Relaxed structures from a DFT study of O on C's site next to a vacancy of C in SiC (P63mc); 4H polytype, on the C site with 4 Si at 1.89 Å and the C site with 4 Si at 1.88 to 1.90 Å

They can include metastable forms, forms that only their symmetry keeps from distorting, and reference structures, such as a clean host or a free molecule. Many lattices were held, and may come from another functional. Learned potentials proposed many of the starting structures, and made any amorphous part.

A supercell with the defect (78 C, 1 O and 80 Si atoms, charge +2), relaxed in r2SCAN:
159
Lattice="-6.1558 10.6622 0 7.6948 -2.6655 -10.0772 -12.3116 -5.3311 0" pbc="T T T"
Si 1.538 -2.668 -10.075
Si 4.613 -2.681 -10.071
Si -0.004 0.001 -10.074
Si 3.077 0.001 -10.067
Si 6.156 -0.006 -10.075
Si -1.58 2.652 -10.073
Si 1.526 2.671 -10.073
Si -3.109 5.301 -10.074
Si -0.008 5.324 -10.073
C -6.15 -5.332 -8.191
C -3.063 -5.329 -8.191
C -4.61 -2.658 -8.19
C -1.538 -2.664 -8.192
C 1.545 -2.666 -8.188
C 4.625 -2.682 -8.186
C -7.676 -2.625 -8.189
C -9.208 0.017 -8.201
C -3.098 0.024 -8.201
C -0.002 0.007 -8.187
C 3.084 0.012 -8.186
C -6.08 0.062 -8.237
Si -5.81 1.976 -8.181
C -10.727 2.664 -8.191
C -7.598 2.7 -8.236
C -1.588 2.669 -8.172
C 1.529 2.678 -8.187
C -6.141 5.305 -8.201
C -3.098 5.285 -8.174
C 0.003 5.328 -8.185
Si -4.604 -6.219 -7.568
Si -3.077 -3.554 -7.56
Si -6.151 -3.547 -7.568
Si 0.011 -3.542 -7.553
Si -4.614 -0.882 -7.568
Si -1.528 -0.882 -7.553
Si 1.544 -0.879 -7.559
Si 4.62 -0.89 -7.565
Si -7.651 -0.821 -7.581
Si -9.154 1.784 -7.581
Si 3.085 1.8 -7.564
Si -7.684 4.443 -7.569
Si 1.555 4.456 -7.561
Si -3.08 7.104 -7.552
Si 0.027 7.106 -7.563
Si -3.045 1.739 -7.457
Si -0.004 1.778 -7.547
Si -1.532 4.445 -7.539
Si -4.632 4.494 -7.459
C -7.696 -6.223 -5.678
C -3.077 -3.552 -5.663
C -9.228 -3.534 -5.675
C -6.154 -3.547 -5.677
C -10.759 -0.878 -5.668
C -4.627 -0.853 -5.662
C -1.546 -0.885 -5.662
C 1.534 -0.886 -5.672
C -7.663 -0.83 -5.682
C -12.29 1.776 -5.674
C -9.168 1.779 -5.682
C -0.011 1.782 -5.658
C -10.763 4.443 -5.676
C -7.669 4.419 -5.663
C -6.157 7.105 -5.663
C -3.084 7.094 -5.667
C -3.105 1.771 -5.605
C -4.638 4.423 -5.608
C -1.538 4.443 -5.65
O -6.14 1.788 -5.358
Si -6.155 -5.332 -5.063
Si -7.683 -2.645 -5.064
Si 3.078 0.005 -5.062
Si -10.748 2.668 -5.062
Si -1.533 7.992 -5.06
Si -10.768 -2.656 -5.042
Si -4.624 -2.671 -5.034
Si -1.542 -2.666 -5.032
Si -12.297 0.005 -5.038
Si -9.225 0.006 -5.04
Si -6.148 -0.035 -4.982
Si -3.073 -0.021 -5.003
Si 0 0.001 -5.035
Si -7.721 2.693 -4.982
Si -4.591 2.681 -4.953
Si -1.526 2.679 -5.003
Si -9.241 5.33 -5.034
Si -6.171 5.348 -5.005
Si -3.062 5.335 -5.009
Si -4.616 8.001 -5.038
C -9.248 -5.332 -3.186
C -10.773 -2.663 -3.157
C -7.694 -2.644 -3.188
C -12.308 -0.003 -3.154
C -9.229 0.002 -3.155
C -0.007 -0.004 -3.153
C -13.859 2.652 -3.184
C -10.753 2.654 -3.186
C -12.323 5.324 -3.183
C -4.621 7.995 -3.156
C -4.623 -2.675 -3.144
C -6.152 0.005 -3.133
C -3.081 -0.01 -3.129
C -7.688 2.666 -3.133
C -4.62 2.663 -3.114
C -1.54 2.663 -3.13
C -9.244 5.329 -3.144
C -6.165 5.334 -3.131
C -3.082 5.326 -3.138
C -7.7 7.993 -3.145
Si -7.715 -4.427 -2.596
Si -12.308 3.527 -2.595
Si -10.779 -4.443 -2.537
Si -12.305 -1.776 -2.513
Si -9.234 -1.777 -2.53
Si -6.159 -1.788 -2.517
Si -3.084 -1.793 -2.503
Si -13.848 0.883 -2.529
Si -10.771 0.887 -2.527
Si -7.702 0.884 -2.502
Si -4.609 0.879 -2.487
Si -1.536 0.881 -2.505
Si -15.388 3.554 -2.547
Si -9.244 3.556 -2.516
Si -6.158 3.565 -2.488
Si -3.068 3.558 -2.492
Si -10.801 6.202 -2.518
Si -7.71 6.221 -2.504
Si -4.619 6.225 -2.51
Si -6.158 8.883 -2.518
C -12.308 3.486 -0.739
C -15.383 3.557 -0.651
C -13.906 6.256 -0.74
C -10.791 -4.44 -0.644
C -12.31 -1.78 -0.621
C -9.233 -1.774 -0.63
C -6.161 -1.779 -0.625
C -13.855 0.868 -0.64
C -10.77 0.885 -0.628
C -7.694 0.889 -0.617
C -4.618 0.885 -0.608
C -1.545 0.878 -0.615
C -9.239 3.549 -0.624
C -6.16 3.556 -0.609
C -3.08 3.553 -0.61
C -10.846 6.176 -0.588
C -7.726 6.211 -0.61
C -4.625 6.221 -0.621
C -9.255 8.861 -0.609
C -6.162 8.879 -0.624
Si -13.84 2.643 -0.064
Si -12.467 5.241 -0.139
Si -15.401 5.35 -0.066
Si -10.772 -2.667 -0.008
Si -7.698 -2.671 -0.037
Si -12.311 -0.003 -0.006
Si -9.235 -0.001 -0.006
Si -10.781 2.664 -0.036
Si -3.081 5.335 0
Si -4.612 8.002 -0.014
Si -6.155 10.656 -0.004
